Relaxed structures: I41/amd Sn(101) on I4/mmm HfH2(101)

2 cells of Sn(101) on 4 of HfH2(101), with [010] along [1-3-1]; the film is strained by +2.8% and −4.5% in the plane and +1.4% along its normal. The learned potential PET-MAD placed the film on the substrate, for up to three pairs of terminations. DFT then relaxed up to 6 Å on each side of the interface, with the rest of the substrate held and the rest of the film rigid, and the same atoms of each slab alone.

The interface (H32Hf16Sn20), relaxed in r2SCAN+rVV10:
68
Lattice="0.402 5.8513 0 -6.5097 0 0 0 0 38.4" pbc="T T F"
H -5.52 1.416 7.615
H -2.265 1.416 7.615
H -3.692 4.341 7.615
H -0.437 4.341 7.615
Hf -3.865 2.41 8.426
Hf -0.61 2.41 8.426
Hf -5.292 5.336 8.426
Hf -2.037 5.336 8.426
H -4.085 0.511 9.112
H -0.83 0.511 9.112
H -5.511 3.437 9.112
H -2.257 3.437 9.112
H -4.096 2.556 10.443
H -0.842 2.556 10.443
H -5.523 5.482 10.443
H -2.268 5.482 10.443
Hf -4.299 0.648 11.179
Hf -1.044 0.648 11.179
Hf -5.726 3.574 11.179
Hf -2.471 3.574 11.179
H -5.922 1.664 11.848
H -2.667 1.664 11.848
H -4.093 4.59 11.848
H -0.839 4.59 11.848
H -4.482 0.77 13.206
H -1.227 0.771 13.204
H -5.908 3.696 13.206
H -2.654 3.695 13.206
Hf -6.119 1.798 13.881
Hf -2.866 1.797 13.882
Hf -4.29 4.72 13.881
Hf -1.037 4.722 13.879
H -4.464 2.796 14.586
H -1.208 2.797 14.582
H -5.891 5.722 14.574
H -2.635 5.721 14.577
H -2.93 1.846 15.885
H -6.181 1.852 15.886
H -4.354 4.77 15.884
H -1.099 4.771 15.882
Hf -5.964 5.786 16.644
Hf -4.531 2.855 16.672
Hf -1.281 2.859 16.661
Hf -2.706 5.779 16.651
H -4.703 0.93 17.069
H -1.453 0.928 17.063
H -6.135 3.859 17.065
H -2.877 3.856 17.079
Sn -6.238 1.879 19.221
Sn -2.923 1.854 19.222
Sn -4.492 4.805 19.181
Sn -1.187 4.819 19.25
Sn -3.874 4.8 22.087
Sn -0.072 1.822 22.232
Sn -3.57 1.852 22.204
Sn -0.785 4.799 22.397
Sn -2.137 1.851 24.809
Sn -5.191 4.777 24.809
Sn -5.7 1.875 25.447
Sn -2.244 4.8 25.447
Sn -3.602 1.825 27.675
Sn -0.147 4.75 27.675
Sn -0.645 1.844 28.257
Sn -3.699 4.77 28.257
Sn -5 1.799 30.43
Sn -1.545 4.724 30.43
Sn -2.036 1.821 30.988
Sn -5.09 4.747 30.988

The strained slab of I41/amd Sn(101) alone (Sn20), relaxed in r2SCAN+rVV10:
20
Lattice="0.402 5.8513 0 -6.5097 0 0 0 0 25.6" pbc="T T F"
Sn -5.521 1.872 7.142
Sn -2.07 4.797 7.136
Sn -2.56 1.887 7.398
Sn -5.618 4.813 7.395
Sn -0.673 1.87 9.713
Sn -3.728 4.794 9.71
Sn -4.177 1.882 10.132
Sn -0.722 4.81 10.128
Sn -2.167 1.829 12.436
Sn -5.221 4.755 12.436
Sn -5.729 1.853 13.074
Sn -2.273 4.778 13.074
Sn -3.632 1.802 15.303
Sn -0.176 4.728 15.303
Sn -0.674 1.822 15.884
Sn -3.728 4.748 15.884
Sn -5.03 1.776 18.057
Sn -1.574 4.702 18.057
Sn -2.066 1.799 18.615
Sn -5.12 4.725 18.615
